Relaxed structures from a DFT study of randomly placed Si atoms on V sites in VSi2 (P6222); 12.2 per 100 lattice sites, or 37% of the V sites

They can include metastable forms, forms that only their symmetry keeps from distorting, and reference structures, such as a clean host or a free molecule. Many lattices were held, and may come from another functional. Learned potentials proposed many of the starting structures, and made any amorphous part.

A periodic cell (126 Si and 63 V atoms), relaxed in PBEsol with the lattice free:
189
Lattice="-11.3093 3.9169 -0.0003 2.2622 3.9191 -12.6547 -6.7871 -11.7545 -6.3266" pbc="T T T"
V -10.179 -5.876 -17.927
V -5.655 -5.876 -17.927
Si -12.416 -4.556 -17.926
Si -7.892 -4.556 -17.926
Si -14.727 -3.28 -17.928
V -6.787 -7.836 -15.817
Si -9.048 -6.559 -15.818
Si -4.524 -6.559 -15.818
Si -11.31 -5.196 -15.818
Si -6.786 -5.196 -15.818
V -13.572 -3.919 -15.818
V -9.048 -3.919 -15.818
V -4.524 -3.918 -15.818
Si -11.31 -2.642 -15.818
Si -6.786 -2.641 -15.818
Si -2.262 -2.641 -15.818
Si -13.571 -1.279 -15.818
Si -9.047 -1.278 -15.818
Si -4.524 -1.278 -15.818
V -11.31 -0.001 -15.818
Si -7.944 -8.474 -13.71
Si -10.156 -7.197 -13.708
Si -5.632 -7.197 -13.708
V -12.442 -5.877 -13.709
V -7.918 -5.876 -13.709
V -3.395 -5.876 -13.709
Si -14.729 -4.557 -13.71
Si -10.205 -4.556 -13.71
Si -5.681 -4.556 -13.71
Si -12.418 -3.279 -13.708
Si -7.894 -3.279 -13.708
Si -3.37 -3.278 -13.708
V -10.18 -1.959 -13.709
V -5.656 -1.958 -13.709
V -1.132 -1.958 -13.709
Si -12.467 -0.638 -13.71
Si -7.943 -0.638 -13.71
Si -3.419 -0.638 -13.71
Si -10.155 0.639 -13.708
Si -5.631 0.639 -13.708
Si -1.108 0.64 -13.708
V -7.918 1.96 -13.709
V -3.394 1.96 -13.709
Si -10.205 3.28 -13.711
Si -5.681 3.28 -13.711
Si -7.893 4.557 -13.709
Si -10.154 -8.475 -11.599
Si -5.63 -8.474 -11.599
Si -12.466 -7.198 -11.6
Si -7.942 -7.198 -11.6
V -14.702 -5.877 -11.6
V -10.178 -5.877 -11.599
V -5.655 -5.876 -11.599
Si -12.416 -4.557 -11.599
Si -7.892 -4.556 -11.599
Si -3.368 -4.556 -11.599
Si -14.727 -3.28 -11.6
Si -10.203 -3.28 -11.6
Si -5.679 -3.279 -11.6
V -12.44 -1.959 -11.6
V -7.916 -1.959 -11.6
V -3.392 -1.958 -11.6
Si -10.153 -0.638 -11.599
Si -5.629 -0.638 -11.599
Si -1.106 -0.638 -11.599
Si -12.465 0.638 -11.601
Si -7.941 0.638 -11.6
Si -3.417 0.639 -11.601
V -10.178 1.959 -11.6
V -5.654 1.96 -11.6
V -1.13 1.96 -11.6
Si -7.891 3.28 -11.6
Si -3.367 3.28 -11.6
Si 1.157 3.281 -11.6
Si -10.202 4.556 -11.601
Si -5.678 4.557 -11.601
Si -1.155 4.557 -11.601
V -7.915 5.878 -11.6
Si -6.787 -10.478 -9.49
Si -9.049 -9.115 -9.491
V -11.311 -7.837 -9.49
V -6.787 -7.837 -9.49
Si -13.572 -6.56 -9.49
Si -9.048 -6.56 -9.49
Si -4.524 -6.559 -9.49
Si -15.834 -5.197 -9.491
Si -11.31 -5.197 -9.491
Si -6.786 -5.197 -9.491
V -13.572 -3.919 -9.49
V -9.048 -3.919 -9.491
V -4.524 -3.919 -9.49
Si -11.31 -2.642 -9.49
Si -6.786 -2.642 -9.49
Si -2.262 -2.641 -9.49
Si -13.572 -1.279 -9.491
Si -9.047 -1.279 -9.491
Si -4.524 -1.278 -9.491
V -11.31 -0.001 -9.491
V -6.786 -0.001 -9.491
V -2.262 0 -9.491
Si -9.047 1.276 -9.491
Si -4.523 1.277 -9.491
Si 0.001 1.277 -9.491
Si -11.309 2.639 -9.491
Si -6.785 2.64 -9.491
Si -2.261 2.64 -9.491
V -9.047 3.917 -9.491
V -4.523 3.918 -9.491
Si -6.785 5.195 -9.491
Si -9.047 6.558 -9.491
V -10.181 -9.795 -7.382
V -5.657 -9.795 -7.381
Si -12.468 -8.475 -7.383
Si -7.944 -8.475 -7.383
Si -14.68 -7.198 -7.381
Si -10.156 -7.198 -7.381
Si -5.632 -7.197 -7.381
V -12.442 -5.877 -7.382
V -7.918 -5.877 -7.382
V -3.394 -5.876 -7.382
Si -14.729 -4.558 -7.383
Si -10.205 -4.557 -7.383
Si -5.681 -4.556 -7.383
Si -12.418 -3.28 -7.381
Si -7.894 -3.279 -7.381
Si -3.37 -3.279 -7.381
V -10.18 -1.959 -7.382
V -5.656 -1.959 -7.382
V -1.132 -1.958 -7.382
Si -12.467 -0.639 -7.383
Si -7.943 -0.638 -7.383
Si -3.419 -0.638 -7.383
Si -10.155 0.639 -7.381
Si -5.631 0.639 -7.381
Si -1.108 0.639 -7.381
V -7.918 1.96 -7.382
V -3.394 1.96 -7.382
V 1.13 1.96 -7.382
Si -10.204 3.279 -7.383
Si -5.681 3.28 -7.383
Si -7.893 4.557 -7.381
Si -5.63 -8.475 -5.272
Si -12.465 -7.199 -5.273
Si -7.942 -7.198 -5.273
V -14.702 -5.878 -5.272
V -10.178 -5.877 -5.272
V -5.655 -5.877 -5.272
Si -12.416 -4.558 -5.272
Si -7.892 -4.557 -5.272
Si -3.368 -4.557 -5.272
Si -14.727 -3.281 -5.273
Si -10.203 -3.28 -5.273
Si -5.679 -3.28 -5.273
V -12.44 -1.96 -5.273
V -7.916 -1.959 -5.273
V -3.392 -1.959 -5.272
Si -10.153 -0.639 -5.272
Si -5.63 -0.639 -5.272
Si -1.106 -0.638 -5.272
Si -12.465 0.638 -5.273
Si -7.941 0.638 -5.273
Si -3.417 0.638 -5.273
V -10.178 1.959 -5.273
V -5.654 1.959 -5.273
V -1.13 1.96 -5.273
Si -7.891 3.279 -5.273
Si -10.202 4.556 -5.274
V -9.048 -3.919 -3.163
V -4.524 -3.919 -3.163
Si -11.31 -2.642 -3.163
Si -6.786 -2.642 -3.163
Si -2.262 -2.642 -3.163
Si -13.571 -1.28 -3.164
Si -9.048 -1.279 -3.164
Si -4.524 -1.279 -3.164
V -11.31 -0.002 -3.164
V -6.786 -0.001 -3.163
V -2.262 -0.001 -3.163
Si -9.047 1.276 -3.163
Si -4.524 1.276 -3.164
Si -11.309 2.639 -3.164
Si -6.785 2.639 -3.164
V -9.047 3.917 -3.164
V -1.132 -1.959 -1.055
Si -3.419 -0.638 -1.056
Si -5.632 0.639 -1.054
Si -1.108 0.639 -1.054
V -7.918 1.959 -1.055
Si -10.205 3.279 -1.056
